Relaxed surfaces of Bi12AuTa3O28 (P1)

Miller indices refer to the conventional cell with roughly a = 7.9 Å, b = 10.9 Å, c = 7.6 Å, alpha = 90.0°, beta = 90.0°, gamma = 89.5°. A slab's termination, or an adsorbate's site, needn't be the most stable one. Unless it was free, the lattice is the bulk crystal's, which may come from another functional.

A (001) slab (2 Au, 24 Bi, 56 O and 6 Ta atoms), relaxed in r2SCAN with the first 34 atoms held:
88
Lattice="7.9162 0 0 0.0404 10.8525 0 0 0 28.8437" pbc="T T F"
Bi 3.589 5.266 11.586
Ta 7.839 5.419 11.631
Bi 7.555 10.712 11.625
Ta 3.928 10.828 11.62
O 1.504 6.656 11.949
O 5.445 1.215 11.983
O 2.525 1.281 11.97
O 6.456 6.677 11.972
O 3.945 3.783 13.15
O 7.836 9.346 13.221
Bi 5.982 2.717 13.458
Bi 1.876 2.761 13.477
Bi 2.037 8.165 13.497
O 3.964 10.181 13.536
O 7.907 1.447 13.632
O 0.023 4.83 13.561
Bi 5.767 8.188 13.602
O 3.868 6.913 13.757
O 2.359 1.225 15.116
O 5.268 1.428 15.116
O 6.274 6.625 15.144
O 1.109 6.951 15.087
Bi 0.295 0.08 15.38
Ta 0.047 5.384 15.447
Au 3.958 10.82 15.441
Bi 4.355 5.489 15.471
O 2.438 9.511 15.748
O 5.494 9.529 15.742
O 1.455 4.133 15.813
O 6.404 4.14 15.818
O 0.039 1.576 16.918
O 4.029 6.893 17.069
Bi 5.891 2.582 17.263
Bi 1.921 8.033 17.324
O 6.283 6.423 7.384
O 1.224 6.736 7.431
O 4.982 1.568 7.489
Au 3.709 0.043 7.709
O 2.053 1.206 7.71
Bi 4.454 5.317 7.74
Bi 0.323 10.751 7.71
O 2.307 9.499 7.808
O 5.36 9.716 7.948
Ta 7.918 5.508 8
O 1.117 3.976 8.098
O 6.227 4.097 8.206
O 4.037 6.788 9.221
O 7.531 1.411 9.273
Bi 5.632 2.39 9.293
Bi 1.978 8.022 9.316
Bi 5.9 8.309 9.365
O 0.09 9.443 9.434
Bi 1.914 2.597 9.514
O 3.927 3.824 9.563
O 7.927 6.093 9.755
O 4.102 1.005 9.946
O 2.906 9.389 10.946
O 6.773 3.862 11.174
O 5.638 9.609 11.235
O 1.681 4.185 11.357
Bi 2.149 2.666 17.303
O 4.004 3.861 17.334
Bi 6.104 8.128 17.326
O 3.931 0.467 17.402
O 7.934 5.877 17.431
O 0.076 9.261 17.357
O 6.518 4.006 19.029
O 2.573 9.399 19.011
O 1.632 4.075 19.091
O 5.571 9.468 19.081
Bi 3.706 5.441 19.249
Bi 7.635 0.066 19.266
Ta 3.935 0.07 19.36
Ta 7.915 5.51 19.385
O 5.507 1.204 19.692
O 2.649 1.402 19.691
O 1.558 6.689 19.668
O 6.623 6.836 19.733
O 0.063 1.818 20.631
O 4.009 3.956 20.723
O 4.021 7.246 20.665
O 0.038 9.457 20.727
Bi 6.154 3.055 20.927
Bi 2.209 8.466 20.932
Bi 1.834 3.003 21
Bi 5.795 8.429 21.004
O 0.034 4.628 21.118
O 3.965 10.066 21.09

A (001) slab (2 Au, 24 Bi, 56 O and 6 Ta atoms), relaxed in r2SCAN with the first 36 atoms held:
88
Lattice="7.9162 0 0 0.0404 10.8525 0 0 0 28.851" pbc="T T F"
O 2.369 1.206 11.317
O 6.284 6.606 11.345
Bi 0.304 0.06 11.581
Ta 0.056 5.365 11.649
Au 3.968 10.8 11.642
Bi 4.364 5.469 11.673
O 5.504 9.509 11.944
O 1.464 4.114 12.015
O 6.414 4.12 12.019
O 2.447 9.491 11.95
O 0.048 1.556 13.12
O 4.039 6.873 13.271
Bi 2.102 2.629 13.532
Bi 5.9 2.563 13.465
Bi 1.93 8.013 13.526
O 3.902 0.566 13.556
O 7.912 5.948 13.577
Bi 6.06 8.086 13.571
O 4.019 3.911 13.702
O 0.098 9.283 13.764
O 6.788 3.834 15.132
O 2.858 9.278 15.087
O 5.596 9.598 15.144
O 1.644 4.129 15.19
Bi 3.589 5.266 15.424
Ta 7.839 5.419 15.47
Bi 7.555 10.712 15.464
Ta 3.928 10.828 15.458
O 5.445 1.215 15.821
O 2.525 1.281 15.809
O 1.504 6.656 15.787
O 6.456 6.677 15.81
O 3.945 3.783 16.989
O 7.836 9.346 17.06
Bi 5.982 2.717 17.297
Bi 2.037 8.165 17.335
O 6.755 3.894 7.432
O 2.795 9.364 7.458
O 5.631 9.527 7.621
O 1.686 4.09 7.659
Bi 3.49 5.369 7.814
Bi 7.459 10.746 7.803
O 5.57 1.128 8.028
Ta 7.912 5.17 8.036
O 1.587 6.556 7.989
Ta 3.998 10.608 8.041
O 2.824 1.275 8.089
O 6.735 6.639 8.18
O 3.946 3.814 9.287
O 7.856 9.26 9.325
Bi 2.008 2.656 9.435
Bi 5.966 2.662 9.447
Bi 2.002 8.119 9.42
O 7.883 1.218 9.531
Bi 5.92 8.064 9.54
O 3.86 6.656 9.551
O 7.886 4.606 9.805
O 3.955 10.062 9.823
O 1.094 6.859 11.118
O 5.267 1.414 11.247
O 7.894 1.54 17.28
Bi 1.81 2.752 17.277
O 3.879 6.939 17.437
Bi 5.7 8.189 17.381
O 3.926 10.156 17.361
O 7.904 4.95 17.476
O 5.383 1.338 19.048
O 2.41 1.358 19.079
O 1.392 6.823 19.06
O 6.272 6.752 19.139
Bi 4.242 5.323 19.306
Bi 0.199 10.721 19.263
Au 3.922 10.826 19.312
Ta 7.912 5.294 19.436
O 5.423 9.491 19.553
O 2.334 9.605 19.616
O 1.312 3.999 19.787
O 6.367 4.138 19.776
O 7.898 1.436 20.709
O 3.913 3.541 20.716
O 7.873 8.999 20.657
O 3.921 6.803 20.755
Bi 5.704 2.299 20.995
Bi 1.742 7.748 20.973
Bi 6.016 7.892 20.986
O 3.909 0.698 21.149
Bi 2.113 2.361 21.05
O 7.911 6.23 21.15

A (011) slab (2 Au, 24 Bi, 56 O and 6 Ta atoms), relaxed in r2SCAN with the first 37 atoms held:
88
Lattice="7.9162 0 0 0.05 13.2541 0 0 0 26.7516" pbc="T T F"
O 0.05 11.012 11.157
O 2.457 7.513 11.28
O 5.514 7.532 11.285
Bi 3.599 2.058 11.685
Bi 1.94 5.397 11.716
Bi 6.042 12.15 11.746
Ta 7.848 2.157 11.81
Bi 6.07 5.432 11.795
Au 3.978 8.761 11.782
Bi 0.354 8.888 11.798
Bi 1.936 12.175 11.787
O 4.005 13.199 12.109
O 2.419 9.976 12.242
O 5.328 10.141 12.359
O 0.108 6.298 12.642
O 1.514 2.985 12.783
O 6.466 2.989 12.813
O 0.032 0.564 13.048
O 2.868 5.532 13.721
O 3.952 8.163 13.703
O 0.098 9.224 13.917
O 5.606 5.76 13.951
O 3.878 2.154 14.408
O 1.514 11.951 14.487
O 6.464 11.953 14.494
Bi 5.95 9.848 14.779
Bi 2.047 3.327 14.917
Bi 7.565 6.487 14.855
Ta 3.937 6.585 14.917
Bi 2.152 9.863 14.872
Ta 0.106 13.184 14.909
Bi 4.364 0.001 14.989
Bi 5.776 3.285 15.016
O 6.284 1.119 15.376
O 7.846 4.451 15.372
O 1.119 1.418 15.517
O 4.069 10.814 15.749
O 3.969 12.454 7.407
O 2.709 9.806 7.688
O 5.596 10.011 7.919
O 6.404 3.141 8.035
O 1.304 2.95 8.31
O 0.023 0.09 8.402
O 3.831 6.619 8.402
Bi 5.935 1.013 8.546
O 0.878 5.759 8.511
Ta 3.931 11.013 8.474
Bi 1.99 0.874 8.603
Bi 7.462 10.895 8.718
Ta 7.889 4.179 8.788
Bi 4.33 4.412 8.751
Bi 2.181 7.886 8.755
Bi 5.727 7.831 8.93
O 6.193 5.388 9.259
O 7.722 8.845 9.457
O 4.097 2.013 9.574
O 5.655 11.853 9.666
O 2.69 11.86 9.793
O 4.006 9.151 9.85
O 6.673 1.249 10.614
O 0.047 3.795 10.654
O 1.621 1.261 10.804
O 3.977 4.6 10.868
O 4.066 4.883 15.799
O 2.538 7.401 15.996
O 5.495 7.388 15.987
O 6.87 10.135 16.789
O 7.932 12.856 16.855
O 4.268 0.056 17.147
O 1.686 10.015 17.096
O 0.041 6.553 17.322
O 5.301 2.826 17.487
O 2.232 3.171 17.475
Bi 1.681 0.828 17.794
Bi 6.15 0.804 17.837
Bi 0.438 4.503 17.922
Bi 3.631 10.819 17.923
Bi 1.918 7.724 18.048
Au 3.862 4.229 18.092
Bi 5.859 7.472 18.112
Ta 7.906 10.954 18.167
O 3.945 8.637 18.257
O 7.845 1.801 18.522
O 2.334 5.535 18.486
O 5.344 5.483 18.568
O 1.676 11.985 18.679
O 6.473 12.218 18.874
O 7.86 9.631 19.355

A (01-1) slab (2 Au, 24 Bi, 56 O and 6 Ta atoms), relaxed in r2SCAN with the first 37 atoms held:
88
Lattice="7.9162 0 0 0.0307 13.2864 0 0 0 27.1694" pbc="T T F"
O 3.933 2.78 11.286
O 5.278 5.406 11.372
O 7.806 1.915 11.508
O 2.369 5.24 11.488
O 4.019 8.824 11.884
O 1.504 12.269 12.013
O 6.456 12.3 12.02
Bi 2.007 1.108 12.412
Bi 0.304 4.454 12.363
Bi 5.736 1.186 12.485
Au 3.928 4.397 12.477
Bi 5.9 7.584 12.465
Bi 2.102 7.678 12.482
Bi 3.589 10.923 12.515
Ta 7.839 11.074 12.464
O 0.048 6.563 12.762
O 1.644 9.858 12.977
O 6.788 9.583 13.098
O 3.837 0.232 13.345
O 2.407 3.503 13.481
O 5.464 3.514 13.466
O 3.902 6.003 13.688
O 1.079 1.028 14.411
O 7.939 11.702 14.382
O 6.243 0.794 14.645
O 3.945 10.608 14.648
O 0.058 4.375 15.085
O 2.525 7.883 15.121
O 5.445 7.836 15.168
Bi 5.982 9.913 15.512
Bi 1.876 9.96 15.502
Bi 4.324 0.052 15.567
Bi 1.89 3.199 15.621
Bi 6.02 3.285 15.615
Ta 3.887 6.613 15.584
Ta 0.047 13.239 15.607
Bi 7.515 6.522 15.655
O 3.506 1.216 7.831
O 1.133 9.322 8.05
O 7.432 6.87 8.357
O 6.241 9.679 8.575
Bi 2.527 12.808 8.716
O 4.184 6.362 8.845
O 0.506 0.106 8.938
O 5.486 3.634 8.85
O 2.597 3.535 9.028
Ta 7.915 8.632 9.201
Ta 4.048 2.289 9.309
Bi 2.095 5.55 9.274
Bi 7.609 2.061 9.394
Bi 6.024 5.618 9.404
Bi 4.38 8.944 9.465
Bi 6.395 11.755 9.554
O 5.721 1.143 9.693
O 4.417 11.052 10.068
O 7.854 4.803 10.159
O 3.098 0.74 10.29
O 6.107 7.802 10.363
O 1.322 7.892 10.444
O 7.757 10.329 10.598
O 5.561 5.38 15.79
O 2.576 5.194 16.163
O 4.041 2.111 16.375
O 0.094 8.904 16.52
O 6.385 12.453 16.645
O 7.839 1.712 16.732
O 1.383 12.594 16.778
O 3.938 6.847 17.433
O 2.804 10.292 17.484
O 5.574 9.824 17.739
O 7.379 6.376 17.783
O 1.923 3.185 18.009
O 3.975 13.18 18.043
Bi 2.475 5.626 18.408
Ta 0.221 1.986 18.615
Au 3.909 8.996 18.555
Bi 3.673 2.006 18.655
Bi 0.045 8.77 18.65
Bi 2.133 12.015 18.727
Bi 6.063 11.963 18.73
O 0.105 10.971 18.816
O 4.27 4.653 18.969
O 6.999 0.589 19.139
O 2.138 8.128 19.076
O 7.255 3.458 19.162
O 1.801 1.062 19.394
Bi 5.969 5.859 19.389
O 5.122 7.784 19.628

A (1-10) slab (2 Au, 24 Bi, 56 O and 6 Ta atoms), relaxed in r2SCAN with the first 37 atoms held:
88
Lattice="7.637 0 0 -0.018 13.4567 0 0 0 27.601" pbc="T T F"
O 2.009 3.995 11.502
Bi 5.771 1.004 11.847
Bi 1.961 1.185 11.841
O 7.359 2.534 11.82
Ta 3.901 4.467 11.76
O 3.56 6.366 11.849
Au 0.064 11.187 11.832
Ta 3.88 11.193 11.792
O 3.506 13.075 11.845
Ta 0.08 4.427 11.891
Bi 5.723 7.747 11.866
Bi 1.891 7.914 11.881
O 7.379 9.21 12.056
O 5.829 4.885 12.194
O 5.795 11.696 12.209
O 4.22 2.534 12.305
O 4.244 9.273 12.316
O 0.44 4.604 13.767
O 0.361 11.32 13.834
O 3.616 4.489 13.911
O 3.56 11.199 13.864
O 6.025 0.932 14.064
O 1.541 7.505 14.14
O 1.7 0.858 14.214
O 5.891 7.633 14.169
Bi 3.85 2.422 14.808
Bi 3.881 9.142 14.786
Bi 5.853 12.238 14.841
Bi 5.737 5.458 14.912
Bi 1.983 12.141 15.128
Bi 1.953 5.425 15.163
Bi -0.002 8.558 15.227
Bi 0.099 1.795 15.303
O 5.473 10.079 15.825
O 2.123 3.259 15.951
O 5.41 3.41 15.976
O 2.177 10.021 15.997
O 4.103 2.693 7.427
O 3.712 9.437 7.604
O 7.497 2.656 7.718
O 5.937 5.42 7.805
O 1.59 5.532 7.925
O 1.724 12.244 8.04
O 5.778 12.416 8.031
Bi 3.916 0.66 8.249
Bi 3.78 7.316 8.317
Bi 5.666 10.312 8.423
Bi 5.72 3.494 8.476
Bi 1.629 3.509 8.616
Bi 7.621 6.44 8.903
Bi 2.112 10.315 8.886
Bi 0.048 13.231 8.918
O 5.461 1.588 9.486
O 2.168 7.887 9.541
O 2.336 1.213 9.614
O 5.291 8.118 9.583
O 7.445 4.377 9.798
O 4.331 4.282 9.928
O 4.12 10.918 9.866
O 7.321 11.099 9.854
O 0.428 6.358 11.342
O 1.978 10.722 11.374
O 0.37 13.142 11.352
O 7.447 6.418 15.835
O 7.416 13.19 16.025
O 4.144 13.26 16.001
O 4.166 6.507 16.145
O 0.407 1.718 17.639
O 2 12.76 17.733
O 0.341 8.453 17.756
Ta 3.922 13.282 17.839
O 2.012 5.973 17.99
Ta 3.957 6.543 17.986
O 3.515 1.675 18.147
Bi 5.723 9.905 18.088
O 7.344 11.273 18.069
Bi 5.673 3.167 18.173
Bi 1.89 3.282 18.172
Bi 1.916 9.959 18.152
O 5.769 0.162 18.33
O 7.398 4.491 18.344
Au 0.074 6.484 18.264
O 3.449 8.376 18.267
O 4.175 11.376 18.322
Ta 0.083 13.253 18.3
O 4.154 4.624 18.445
O 5.75 6.904 18.493
O 0.484 0.021 19.987

A (100) slab (2 Au, 24 Bi, 56 O and 6 Ta atoms), relaxed in r2SCAN with the first 41 atoms held:
88
Lattice="7.637 0 0 -0.028 10.8525 0 0 0 30.4295" pbc="T T F"
Bi 3.899 0.142 12.142
O 5.491 1.511 12.43
Ta 3.891 5.434 12.445
O 1.999 4.9 12.514
O 5.881 9.411 12.531
O 2.195 1.565 12.604
Ta 0.07 5.478 12.574
O 5.819 6.027 12.55
O 1.531 9.29 12.582
Bi -0.012 10.781 12.842
O 7.349 3.907 13.631
O 4.209 4.192 14.023
O 0.43 6.725 13.988
O 3.606 6.717 14.172
Bi 1.951 2.828 14.441
Bi 5.727 8.09 14.411
Bi 5.761 2.685 14.552
Bi 1.943 8.211 14.633
O 7.361 9.628 14.902
O 0.378 1.344 14.951
O 4.216 9.564 15.063
O 3.514 1.563 15.366
Bi 3.84 5.574 16.113
Ta 3.888 0.01 16.43
O 6.015 3.931 16.388
O 1.96 10.267 16.44
Au 0.072 0.028 16.466
O 5.803 0.662 16.471
O 2.113 6.922 16.545
O 5.4 7.06 16.476
O 1.69 3.959 16.553
Bi 0.089 5.358 16.882
O 7.359 9.414 17.81
O 0.369 1.314 18.007
O 4.224 9.618 17.983
O 3.568 1.234 18.103
Bi 5.861 2.649 18.281
Bi 1.871 8.263 18.431
Bi 5.703 8.119 18.517
Bi 1.991 2.739 18.571
O 7.398 4.213 18.797
O 4.01 0.336 7.151
Bi 3.943 5.153 8.08
O 5.216 3.46 8.584
O 2.122 6.694 8.624
Ta 3.753 10.826 8.827
O 2.163 4.115 8.922
Bi 0.374 5.416 8.916
O 5.443 6.269 9.026
O 1.87 10.516 9.15
O 7.376 8.814 9.264
O 4.107 9.007 9.357
Au 7.549 10.786 9.403
O 5.678 0.356 9.712
O 0.131 1.852 9.791
O 3.62 1.473 10.212
Bi 1.937 8.161 10.205
Bi 5.749 2.637 10.372
Bi 5.676 7.885 10.4
Bi 1.936 2.926 10.748
O 7.3 4.123 10.891
O 0.431 6.51 10.855
O 4.231 4.022 11.201
O 3.525 6.935 11.36
O 4.169 4.14 18.867
O 0.478 6.655 18.875
O 3.541 6.838 19.025
Ta 3.87 5.426 20.364
Ta 0.027 5.568 20.448
O 5.798 5.995 20.42
O 5.732 9.298 20.443
Bi 3.866 10.769 20.402
O 1.94 4.724 20.535
O 1.911 9.318 20.642
O 2.267 1.708 20.76
O 5.642 1.409 20.918
Bi 0.034 0.132 21.019
O 4.323 4.028 21.681
O 7.358 4.015 21.691
O 0.471 6.902 21.655
O 3.46 6.8 21.75
Bi 1.776 3.106 22.215
Bi 5.684 8.392 22.347
Bi 5.834 2.75 22.527
Bi 2.087 8.255 22.453
O 3.999 9.724 22.456
O 0.249 1.615 22.61
O 7.32 9.688 22.657
